Relaxed structures from a DFT study of these cases:
- an O vacancy with added F near the interface of amorphous Al2O3 on β-Ga2O3(-201)
- an O vacancy near the interface of amorphous Al2O3 on β-Ga2O3(-201)

They can include metastable forms and reference structures, such as a clean host or a free molecule. Learned potentials proposed many of the starting structures, and made any amorphous part.

A periodic cell (Al48Ga60O161, charge +2), relaxed in r2SCAN:
269
Lattice="10.5862 0 0 0.3246 10.5813 0 0 0 25.3893" pbc="T T T"
Al 0.479 9.938 0.035
Ga 5.977 8.686 0.125
Ga 3.688 6.657 0.221
Ga 7.841 0.149 0.426
Ga 9.892 2.259 0.361
Ga 1.704 4.236 0.438
O 3.391 4.854 0.82
O 5.456 6.944 0.782
O 7.616 9.077 1.034
O 1.002 2.673 1.084
O 6.216 4.013 1.146
O 0.417 5.517 1.079
O 4.772 9.95 1.099
O 9.603 0.472 1.184
O 3.896 1.913 1.229
O 8.399 6.135 1.169
O 6.655 1.431 1.254
O 2.615 7.687 1.286
O 10.494 8.49 1.318
O 1.857 10.426 1.318
O 8.832 3.383 1.425
Ga 6.462 5.88 2.016
Ga 4.347 3.755 2.086
Ga 2.083 1.596 2.232
Ga 1.046 7.176 2.246
Ga 8.695 8.019 2.189
Ga 3.222 9.269 2.162
Ga 5.076 0.784 2.409
Ga 7.276 2.89 2.471
Ga 9.387 4.938 2.488
Ga 10.845 10.102 2.636
O 4.948 5.301 3.128
O 2.773 3.199 3.17
O 7.125 7.353 3.161
O 3.323 0.377 3.295
O 5.511 2.516 3.333
O 9.898 6.703 3.269
O 7.667 4.627 3.363
O 2.073 6.023 3.443
O 4.285 8.182 3.428
O 1.49 8.82 3.414
O 0.634 1.066 3.499
O 9.262 9.437 3.471
O 6.452 10.251 3.521
O 8.321 1.76 3.611
O 10.52 3.922 3.594
Ga 3.789 6.484 3.953
Ga 5.988 8.526 4.013
Ga 1.665 4.344 4.072
Ga 7.793 0.094 4.159
Ga 10.009 2.251 4.154
Ga 3.191 0.5 5.148
Ga 9.75 6.858 5.133
Ga 5.376 2.627 5.187
Ga 7.556 4.741 5.206
Ga 1.377 8.932 5.248
O 4.885 0.945 5.736
O 7.064 3.063 5.779
O 9.252 5.191 5.758
O 0.836 7.265 5.77
O 3.056 9.42 5.772
O 4.219 3.815 5.947
O 1.487 4.464 5.948
O 3.664 6.585 5.874
O 5.858 8.688 5.909
O 7.68 0.238 6.011
O 2.064 1.687 5.983
O 9.862 2.357 6.014
O 6.408 5.929 5.967
O 8.608 8.021 5.979
O 10.791 10.138 6.008
Ga 4.844 5.353 6.939
Ga 4.094 8.325 6.937
Ga 0.501 1.109 6.985
Ga 8.096 1.995 7.024
Ga 2.682 3.224 6.972
Ga 10.284 4.113 6.984
Ga 1.896 6.205 6.954
Ga 7.041 7.46 6.959
Ga 9.224 9.566 6.987
Ga 6.242 10.462 6.972
O 9.293 0.737 8.046
O 6.543 1.41 8.045
O 0.909 2.867 7.999
O 8.731 3.531 8.042
O 3.098 4.996 7.992
O 0.343 5.625 8.033
O 5.269 7.098 7.991
O 2.525 7.749 7.975
O 7.447 9.201 7.999
O 4.712 9.861 8
O 3.709 2.181 8.25
O 5.862 4.296 8.24
O 1.521 0.057 8.252
O 8.049 6.404 8.268
O 10.243 8.518 8.262
Ga 3.233 0.482 8.757
Ga 5.398 2.616 8.815
Ga 7.558 4.715 8.788
Ga 9.762 6.828 8.763
Ga 1.376 8.939 8.755
Ga 0.76 2.99 9.836
Ga 2.966 5.116 9.845
Ga 5.132 7.212 9.841
Ga 7.305 9.342 9.832
Ga 9.16 0.843 9.892
O 2.444 3.452 10.432
O 0.252 1.334 10.466
O 4.638 5.558 10.48
O 6.821 7.677 10.464
O 8.976 9.742 10.512
O 3.095 0.62 10.633
O 3.981 8.409 10.628
O 1.234 9.068 10.631
O 6.15 10.535 10.619
O 8.018 2.029 10.738
O 5.299 2.747 10.706
O 10.165 4.147 10.653
O 7.419 4.807 10.681
O 1.799 6.309 10.658
O 9.629 6.961 10.67
Ga 1.33 0.254 11.627
Ga 0.241 5.68 11.589
Ga 7.825 6.526 11.58
Ga 2.429 7.851 11.649
Ga 4.608 9.948 11.62
Ga 6.442 1.449 11.684
Ga 3.499 2.381 11.65
Ga 8.612 3.591 11.714
Ga 10.116 8.688 11.655
Ga 5.663 4.476 11.767
O 4.701 1.139 12.714
O 1.95 1.786 12.661
O 4.082 3.917 12.698
O 9.054 5.354 12.706
O 6.297 6.042 12.717
O 2.846 9.601 12.672
O 10.667 10.258 12.652
O 1.23 4.676 12.846
O 0.675 7.579 12.804
O 5.666 8.87 12.841
O 7.479 0.328 12.871
O 6.943 3.277 12.91
O 8.573 7.893 12.931
O 9.604 2.602 13.018
O 3.409 6.838 12.955
Ga 9.166 0.854 13.381
Ga 0.774 2.991 13.357
Ga 2.906 5.137 13.415
Ga 7.358 9.226 13.413
Ga 5.108 7.239 13.463
Al 9.092 6.364 14.135
Al 2.745 9.771 14.433
Al 4.59 1.186 14.498
Al 0.628 7.768 14.63
Al 6.81 3.264 14.723
O 4.389 10.145 14.946
O 6.205 1.64 15.047
O 10.639 6.151 15.009
O 1.23 0.283 15.144
O 8.958 0.933 15.212
O 0.724 2.922 15.203
O 5.621 4.524 15.231
O 2.799 5.073 15.227
O 2.184 8.3 15.22
O 3.493 2.335 15.33
O 5.236 7.358 15.33
O 7.223 9.37 15.26
O 7.9 6.694 15.351
O 9.925 8.782 15.432
Al 6.331 6.073 15.93
Al 7.15 0.434 16.018
Al 1.877 1.727 15.962
Al 3.99 3.938 16.088
O 7.996 3.234 16.18
Al 5.451 9.005 16.209
Al 10.413 10.404 16.203
Al 9.812 2.834 16.253
Al 1.356 5.255 16.432
Al 8.389 8.233 16.447
O 5.568 0.081 17.018
Al 2.278 8.384 17.046
O 10.559 1.445 17.171
O 10.552 4.255 17.162
O 1.421 6.851 17.317
O 3.891 9.078 17.301
O 8.625 10.372 17.276
O 2.661 4.274 17.419
O 6.714 8.122 17.378
O 2.542 1.081 17.53
O 6.79 5.404 17.473
O 0.965 9.552 17.456
O 5.073 3.54 17.61
O 9.269 7.227 17.716
Al 4.042 0.174 17.909
Al 6.954 3.586 17.887
Al 1.007 0.512 18.312
Al 8.174 5.991 18.38
Al 3.825 4.176 18.712
Al 0.291 7.44 18.719
O 8.485 4.256 18.807
Al 7.797 0.496 18.893
O 6.748 1.982 18.865
Al 10.249 4.152 18.905
Al 6.606 8.282 19.16
O 4.431 0.497 19.623
O 4.189 5.618 19.637
O 10.682 5.777 19.562
O 2.094 7.936 19.568
O 4.906 8.39 19.718
O 0.488 2.896 19.82
O 7.49 6.825 19.761
O 7.534 9.638 19.764
O 9.163 0.705 19.909
O 10.293 8.612 19.933
O 1.184 0.198 19.96
O 3.512 2.967 19.954
Al 3.598 7.221 20.129
Al 5.296 2.122 20.172
Al 1.969 3.083 20.799
Al 4.439 9.779 20.798
Al 10.549 1.291 20.938
O 5.868 3.745 20.871
Al 1.241 9.127 20.855
Al 9.075 9.602 20.932
Al 5.05 5.317 21.305
Al 0.337 5.828 21.319
Al 7.998 6.507 21.438
O 1.681 4.671 21.649
O 2.933 9.442 21.747
O 9.251 5.236 21.828
O 4.095 6.869 21.797
O 5.491 1.492 21.872
O 1.587 1.846 21.942
O 10.626 10.248 21.933
O 0.929 7.339 21.988
O 8.669 8.038 21.959
O 6.409 6.245 22.085
O 5.561 9.34 22.079
O 9.518 2.219 22.24
O 8.172 10.565 22.327
Al 6.184 0.088 22.743
Al 5.638 3.13 22.711
O 4.301 4.373 22.683
Al 5.488 7.658 22.833
Al 8.911 3.74 22.907
Al 9.278 0.66 23.243
Al 2.677 4.76 23.154
O 7.204 3.703 23.46
Al 3.115 9.418 23.553
Al 1.75 1.731 23.674
Al 1.003 7.373 23.732
Al 8.641 8.286 23.716
O 6.926 7.965 23.996
O 3.069 0.541 24.082
O 2.079 3.417 24.141
O 2.225 6.135 24.198
O 9.891 7.036 24.244
O 4.279 8.171 24.183
O 1.54 8.958 24.257
O 0.253 1.035 24.36
O 5.284 2.406 24.355
O 9.764 4.151 24.416
O 9.428 9.732 24.414
O 6.21 10.504 24.493
O 8.273 1.679 24.678
Al 4.501 0.976 25.135
Al 6.819 2.882 25.125
Al 9.601 5.658 25.311

A periodic cell (Al48Ga60O161, charge +2), relaxed in HSE06:
269
Lattice="10.5862 0 0 0.3246 10.5813 0 0 0 25.3893" pbc="T T T"
Al 0.488 9.946 0.031
Ga 5.982 8.697 0.113
Ga 3.689 6.662 0.22
Ga 7.853 0.157 0.427
Ga 9.895 2.262 0.365
Ga 1.705 4.242 0.432
O 3.391 4.859 0.813
O 5.459 6.952 0.765
O 7.623 9.085 1.02
O 1.009 2.676 1.073
O 6.223 4.016 1.143
O 0.423 5.524 1.073
O 4.778 9.958 1.098
O 9.611 0.477 1.177
O 6.661 1.439 1.249
O 3.905 1.916 1.227
O 8.409 6.14 1.17
O 2.623 7.692 1.291
O 10.499 8.497 1.322
O 1.861 10.429 1.321
O 8.84 3.388 1.43
Ga 6.461 5.893 2.004
Ga 4.349 3.762 2.078
Ga 2.084 1.603 2.231
Ga 1.05 7.187 2.248
Ga 8.698 8.03 2.185
Ga 3.23 9.278 2.155
Ga 5.08 0.794 2.404
Ga 7.28 2.9 2.466
Ga 9.386 4.946 2.486
Ga 10.851 10.106 2.631
O 4.946 5.314 3.109
O 7.122 7.367 3.143
O 2.771 3.211 3.157
O 3.326 0.386 3.294
O 5.516 2.522 3.331
O 9.9 6.71 3.271
O 7.672 4.632 3.365
O 2.078 6.03 3.444
O 4.29 8.188 3.427
O 1.488 8.828 3.417
O 0.629 1.077 3.487
O 9.259 9.453 3.458
O 6.456 10.259 3.517
O 8.322 1.769 3.611
O 10.524 3.928 3.592
Ga 3.792 6.492 3.949
Ga 5.991 8.536 4.006
Ga 1.666 4.352 4.067
Ga 7.794 0.104 4.157
Ga 10.009 2.26 4.15
Ga 3.203 0.496 5.147
Ga 9.763 6.855 5.135
Ga 5.389 2.624 5.186
Ga 7.568 4.738 5.208
Ga 1.388 8.931 5.25
O 4.896 0.944 5.731
O 7.074 3.061 5.776
O 9.263 5.189 5.753
O 0.848 7.263 5.766
O 3.067 9.417 5.766
O 1.502 4.461 5.945
O 3.679 6.582 5.871
O 5.871 8.683 5.904
O 7.69 0.235 6.01
O 2.08 1.679 5.992
O 9.874 2.354 6.012
O 4.236 3.808 5.96
O 6.425 5.922 5.981
O 8.625 8.015 5.989
O 10.806 10.132 6.02
Ga 4.854 5.352 6.941
Ga 4.104 8.325 6.936
Ga 0.512 1.109 6.984
Ga 8.105 1.995 7.026
Ga 2.692 3.223 6.971
Ga 10.293 4.112 6.984
Ga 1.906 6.204 6.953
Ga 7.051 7.46 6.958
Ga 9.233 9.566 6.987
Ga 6.251 10.463 6.972
O 9.297 0.74 8.049
O 6.546 1.416 8.036
O 0.916 2.87 7.999
O 8.735 3.537 8.032
O 3.104 4.999 7.995
O 0.347 5.631 8.022
O 5.275 7.101 7.993
O 2.529 7.754 7.964
O 7.453 9.203 8.001
O 4.716 9.867 7.989
O 5.872 4.296 8.246
O 1.532 0.056 8.255
O 3.718 2.18 8.255
O 8.059 6.404 8.273
O 10.254 8.519 8.266
Ga 3.241 0.483 8.758
Ga 5.405 2.618 8.816
Ga 7.566 4.716 8.788
Ga 9.771 6.83 8.763
Ga 1.385 8.94 8.754
Ga 0.776 2.981 9.838
Ga 2.98 5.109 9.849
Ga 5.147 7.204 9.845
Ga 7.32 9.333 9.835
Ga 9.174 0.837 9.896
O 2.458 3.445 10.431
O 0.268 1.325 10.459
O 4.652 5.551 10.478
O 6.835 7.669 10.464
O 8.99 9.736 10.511
O 3.112 0.611 10.636
O 3.999 8.394 10.644
O 1.252 9.059 10.632
O 6.167 10.52 10.631
O 5.315 2.737 10.709
O 10.182 4.133 10.664
O 7.437 4.799 10.683
O 1.816 6.296 10.674
O 9.648 6.955 10.671
O 8.034 2.016 10.752
Ga 1.344 0.25 11.63
Ga 0.251 5.668 11.591
Ga 7.838 6.519 11.582
Ga 4.621 9.94 11.625
Ga 6.453 1.437 11.685
Ga 3.511 2.376 11.656
Ga 8.624 3.583 11.72
Ga 2.442 7.843 11.658
Ga 10.135 8.685 11.653
Ga 5.676 4.47 11.772
O 10.674 10.261 12.641
O 4.714 1.139 12.721
O 1.957 1.788 12.653
O 4.089 3.918 12.692
O 9.068 5.359 12.704
O 6.306 6.04 12.711
O 2.858 9.599 12.676
O 0.685 7.587 12.812
O 5.679 8.864 12.848
O 7.491 0.322 12.877
O 6.958 3.28 12.92
O 1.24 4.67 12.854
O 8.582 7.891 12.931
O 9.618 2.594 13.02
O 3.422 6.83 12.966
Ga 9.177 0.849 13.384
Ga 0.783 2.986 13.361
Ga 2.914 5.132 13.422
Ga 7.368 9.223 13.42
Ga 5.122 7.234 13.464
Al 9.107 6.377 14.127
Al 2.759 9.767 14.435
Al 4.605 1.182 14.506
Al 0.635 7.774 14.636
Al 6.826 3.259 14.73
O 4.401 10.143 14.949
O 10.646 6.162 15.006
O 1.245 0.276 15.144
O 6.22 1.637 15.056
O 8.967 0.92 15.212
O 0.736 2.906 15.205
O 5.639 4.518 15.242
O 2.811 5.058 15.232
O 2.192 8.301 15.224
O 3.509 2.329 15.343
O 7.917 6.692 15.349
O 5.259 7.353 15.33
O 7.237 9.366 15.266
O 9.932 8.783 15.442
Al 6.351 6.071 15.93
Al 7.164 0.428 16.022
Al 1.89 1.713 15.961
Al 4.006 3.933 16.102
O 8.018 3.23 16.181
Al 5.467 9 16.212
Al 10.413 10.404 16.213
Al 9.834 2.835 16.262
Al 1.388 5.256 16.449
Al 8.4 8.22 16.444
O 5.578 0.073 17.018
Al 2.286 8.39 17.047
O 10.572 1.442 17.172
O 10.583 4.251 17.166
O 1.433 6.857 17.321
O 3.902 9.074 17.298
O 8.635 10.39 17.283
O 2.693 4.293 17.43
O 6.731 8.118 17.38
O 2.552 1.072 17.529
O 6.809 5.404 17.471
O 0.973 9.553 17.458
O 5.091 3.549 17.623
O 9.281 7.23 17.721
Al 4.053 0.166 17.907
Al 6.971 3.59 17.886
Al 1.019 0.511 18.31
Al 8.186 5.997 18.382
Al 3.849 4.188 18.726
Al 0.304 7.445 18.724
O 8.502 4.264 18.798
Al 7.804 0.502 18.899
O 6.759 1.99 18.87
Al 10.262 4.162 18.906
Al 6.622 8.286 19.161
O 4.438 0.503 19.619
O 4.199 5.63 19.649
O 10.688 5.785 19.566
O 2.108 7.944 19.569
O 4.92 8.399 19.715
O 0.491 2.906 19.823
O 7.5 6.829 19.762
O 7.548 9.641 19.763
O 9.165 0.707 19.92
O 10.309 8.62 19.933
O 1.185 0.209 19.959
O 3.516 2.976 19.957
Al 3.611 7.233 20.136
Al 5.304 2.13 20.173
Al 1.972 3.091 20.799
Al 1.251 9.138 20.849
Al 4.451 9.786 20.794
Al 10.552 1.297 20.941
O 5.866 3.752 20.876
Al 9.088 9.61 20.932
Al 5.056 5.327 21.313
Al 0.34 5.833 21.323
Al 8.006 6.513 21.44
O 1.686 4.677 21.648
O 2.945 9.45 21.739
O 9.255 5.24 21.829
O 4.11 6.882 21.799
O 5.507 1.498 21.868
O 1.587 1.856 21.941
O 10.636 10.254 21.931
O 0.937 7.338 21.989
O 8.683 8.041 21.953
O 6.417 6.255 22.085
O 5.568 9.353 22.075
O 9.522 2.222 22.245
O 8.182 10.559 22.336
Al 6.193 0.096 22.743
Al 5.642 3.135 22.709
O 4.306 4.383 22.686
Al 5.498 7.673 22.827
Al 8.912 3.742 22.913
Al 9.289 0.665 23.243
Al 2.681 4.768 23.15
O 7.206 3.7 23.46
Al 3.125 9.427 23.545
Al 1.751 1.74 23.672
Al 1.01 7.382 23.73
Al 8.65 8.303 23.705
O 6.936 7.983 23.984
O 3.071 0.551 24.077
O 2.077 3.428 24.134
O 2.236 6.146 24.193
O 9.897 7.048 24.242
O 4.289 8.185 24.175
O 1.551 8.965 24.254
O 0.259 1.041 24.36
O 5.288 2.41 24.351
O 9.758 4.165 24.417
O 9.442 9.74 24.413
O 6.208 10.512 24.489
O 8.281 1.685 24.681
Al 4.504 0.982 25.131
Al 6.822 2.88 25.123
Al 9.608 5.671 25.309

A periodic cell (Al48Ga60O161, charge +1, net moment 1 μB), relaxed in HSE06:
269
Lattice="10.5862 0 0 0.3246 10.5813 0 0 0 25.3893" pbc="T T T"
Al 0.479 9.942 0.035
Ga 5.976 8.695 0.114
Ga 3.683 6.665 0.222
Ga 7.848 0.156 0.432
Ga 9.886 2.264 0.362
Ga 1.698 4.244 0.434
O 3.385 4.861 0.811
O 5.454 6.953 0.769
O 7.616 9.085 1.02
O 1.001 2.676 1.071
O 6.215 4.017 1.145
O 0.414 5.524 1.07
O 4.77 9.961 1.1
O 9.605 0.478 1.179
O 3.896 1.918 1.231
O 8.401 6.141 1.171
O 6.655 1.44 1.252
O 2.617 7.697 1.291
O 10.496 8.501 1.322
O 1.855 10.433 1.322
O 8.832 3.393 1.427
Ga 6.458 5.897 2.011
Ga 4.345 3.768 2.08
Ga 2.08 1.609 2.233
Ga 8.694 8.035 2.188
Ga 3.223 9.282 2.163
Ga 1.046 7.194 2.252
Ga 5.072 0.8 2.411
Ga 7.275 2.908 2.47
Ga 9.381 4.954 2.488
Ga 10.848 10.115 2.634
O 4.94 5.321 3.11
O 7.118 7.374 3.143
O 2.766 3.22 3.154
O 3.32 0.395 3.297
O 5.511 2.531 3.332
O 9.897 6.72 3.268
O 7.666 4.642 3.363
O 2.079 6.035 3.436
O 4.29 8.193 3.422
O 1.487 8.838 3.417
O 0.625 1.089 3.484
O 9.254 9.463 3.451
O 6.456 10.263 3.511
O 8.323 1.775 3.605
O 10.526 3.936 3.581
Ga 3.79 6.5 3.957
Ga 5.989 8.543 4.013
Ga 1.664 4.362 4.072
Ga 7.792 0.113 4.159
Ga 10.007 2.272 4.152
Ga 9.761 6.875 5.139
Ga 3.2 0.516 5.156
Ga 5.386 2.643 5.192
Ga 7.565 4.762 5.212
Ga 1.386 8.95 5.255
O 4.898 0.958 5.722
O 9.266 5.204 5.737
O 0.853 7.276 5.749
O 7.077 3.079 5.762
O 3.07 9.432 5.756
O 1.506 4.481 5.941
O 3.676 6.598 5.869
O 5.868 8.701 5.901
O 7.689 0.255 6.004
O 2.076 1.703 5.988
O 9.875 2.386 6.006
O 4.237 3.83 5.96
O 6.418 5.948 5.968
O 8.617 8.042 5.969
O 10.8 10.159 6.002
Ga 4.103 8.345 6.94
Ga 0.505 1.133 6.988
Ga 8.105 2.026 7.024
Ga 2.689 3.247 6.98
Ga 10.29 4.138 6.992
Ga 4.858 5.374 6.951
Ga 1.905 6.226 6.958
Ga 7.053 7.482 6.962
Ga 9.232 9.586 6.987
Ga 6.255 10.482 6.977
O 9.31 0.779 8.02
O 6.546 1.442 8.022
O 0.919 2.9 8.003
O 8.73 3.57 8.029
O 3.109 5.022 7.999
O 0.347 5.657 8.006
O 5.273 7.119 7.986
O 2.524 7.78 7.953
O 7.453 9.226 7.995
O 4.713 9.891 7.979
O 1.534 0.07 8.237
O 3.727 2.196 8.239
O 5.889 4.317 8.243
O 8.073 6.417 8.242
O 10.263 8.526 8.231
Ga 3.237 0.505 8.754
Ga 5.41 2.642 8.816
Ga 7.574 4.752 8.824
Ga 9.774 6.847 8.778
Ga 1.378 8.959 8.761
Ga 5.165 7.229 9.848
Ga 7.338 9.357 9.848
Ga 9.185 0.903 9.871
Ga 0.786 3.033 9.853
Ga 2.995 5.136 9.864
O 0.286 1.362 10.438
O 2.482 3.464 10.423
O 6.849 7.683 10.434
O 9.022 9.803 10.43
O 4.673 5.573 10.472
O 3.115 0.628 10.623
O 4.005 8.419 10.632
O 1.248 9.079 10.628
O 6.191 10.558 10.637
O 8.046 2.088 10.706
O 5.316 2.766 10.696
O 10.211 4.198 10.672
O 7.46 4.862 10.708
O 1.833 6.319 10.677
O 9.666 6.975 10.651
Ga 1.345 0.267 11.614
Ga 4.629 9.973 11.609
Ga 6.476 1.508 11.685
Ga 3.526 2.402 11.66
Ga 8.65 3.64 11.704
Ga 0.258 5.75 11.655
Ga 7.875 6.619 11.684
Ga 2.443 7.866 11.653
Ga 10.079 8.724 11.651
Ga 5.706 4.506 11.777
O 1.974 1.798 12.644
O 10.692 10.285 12.627
O 4.704 1.154 12.71
O 4.11 3.946 12.684
O 9.117 5.419 12.747
O 6.316 6.073 12.723
O 8.526 8.143 12.67
O 2.848 9.604 12.661
O 0.663 7.546 12.785
O 7.508 0.425 12.876
O 6.958 3.276 12.883
O 1.272 4.684 12.874
O 5.658 8.915 12.85
O 9.661 2.62 12.969
O 3.434 6.852 12.966
Ga 9.211 0.888 13.362
Ga 0.819 2.997 13.374
Ga 2.947 5.151 13.446
Ga 5.134 7.272 13.449
Ga 7.355 9.32 13.382
Al 2.737 9.721 14.421
Al 4.602 1.166 14.496
Al 9.137 5.547 14.525
Al 0.526 7.671 14.589
Al 6.907 3.259 14.74
O 4.386 10.118 14.938
O 6.224 1.631 15.014
O 10.747 6.008 15.114
O 1.255 0.238 15.163
O 9.06 0.97 15.198
O 0.745 2.881 15.216
O 5.659 4.474 15.245
O 2.111 8.246 15.169
O 7.259 9.395 15.247
O 2.86 5.042 15.257
O 7.979 6.64 15.309
O 5.306 7.341 15.312
O 3.509 2.295 15.359
O 9.928 8.757 15.437
Al 6.382 6.028 15.885
Al 7.165 0.477 16.044
Al 1.884 1.685 15.99
Al 4.027 3.894 16.106
Al 9.79 2.723 16.25
Al 5.491 8.992 16.182
Al 10.45 10.373 16.189
O 7.929 2.966 16.408
Al 1.379 5.198 16.45
Al 8.413 8.152 16.363
O 5.573 0.061 17.016
Al 2.283 8.331 16.972
O 0.048 1.39 17.172
O 10.531 4.183 17.17
O 3.9 9.021 17.263
O 8.645 10.466 17.285
O 2.661 4.213 17.433
O 6.843 5.37 17.435
O 1.472 6.803 17.352
O 6.759 8.11 17.35
O 2.568 1.016 17.542
O 0.981 9.482 17.46
O 5.084 3.542 17.648
O 9.291 7.197 17.697
Al 4.055 0.111 17.907
Al 6.965 3.542 17.927
Al 1.043 0.436 18.307
Al 8.186 5.979 18.378
Al 3.82 4.154 18.728
Al 0.316 7.431 18.711
Al 7.791 0.506 18.904
O 6.716 1.967 18.949
Al 10.232 4.133 18.91
O 8.473 4.263 18.868
Al 6.627 8.278 19.129
O 4.418 0.468 19.626
O 10.682 5.764 19.561
O 2.096 7.917 19.616
O 4.18 5.597 19.655
O 7.492 6.823 19.748
O 4.92 8.375 19.701
O 0.467 2.892 19.848
O 7.542 9.628 19.754
O 9.145 0.692 19.94
O 10.298 8.597 19.931
O 1.169 0.181 19.966
O 3.5 2.953 19.975
Al 3.609 7.208 20.125
Al 5.281 2.103 20.19
Al 1.952 3.077 20.807
Al 4.439 9.753 20.793
Al 10.541 1.282 20.937
O 5.844 3.733 20.904
Al 1.239 9.108 20.859
Al 9.078 9.598 20.921
Al 5.044 5.31 21.319
Al 0.33 5.824 21.314
Al 7.997 6.503 21.424
O 1.675 4.668 21.654
O 9.246 5.233 21.833
O 4.107 6.872 21.794
O 2.937 9.438 21.752
O 5.479 1.481 21.889
O 1.576 1.839 21.948
O 8.668 8.03 21.948
O 10.623 10.237 21.938
O 0.916 7.327 22
O 6.413 6.241 22.081
O 5.561 9.332 22.073
O 9.51 2.21 22.253
O 8.168 10.541 22.343
Al 6.179 0.079 22.744
Al 5.627 3.126 22.718
O 4.296 4.385 22.709
Al 5.492 7.657 22.825
Al 8.9 3.734 22.911
Al 9.278 0.651 23.241
Al 2.667 4.762 23.155
O 7.196 3.69 23.468
Al 3.115 9.418 23.551
Al 1.741 1.731 23.677
Al 0.994 7.374 23.737
Al 8.638 8.3 23.697
O 6.926 7.974 23.986
O 3.06 0.541 24.087
O 2.066 3.42 24.138
O 2.22 6.138 24.199
O 9.881 7.044 24.247
O 4.279 8.171 24.177
O 1.541 8.956 24.26
O 0.249 1.034 24.363
O 5.277 2.404 24.363
O 9.747 4.158 24.417
O 9.433 9.732 24.417
O 6.193 10.501 24.49
O 8.27 1.678 24.685
Al 4.494 0.973 25.138
Al 6.812 2.873 25.13
Al 9.595 5.665 25.309
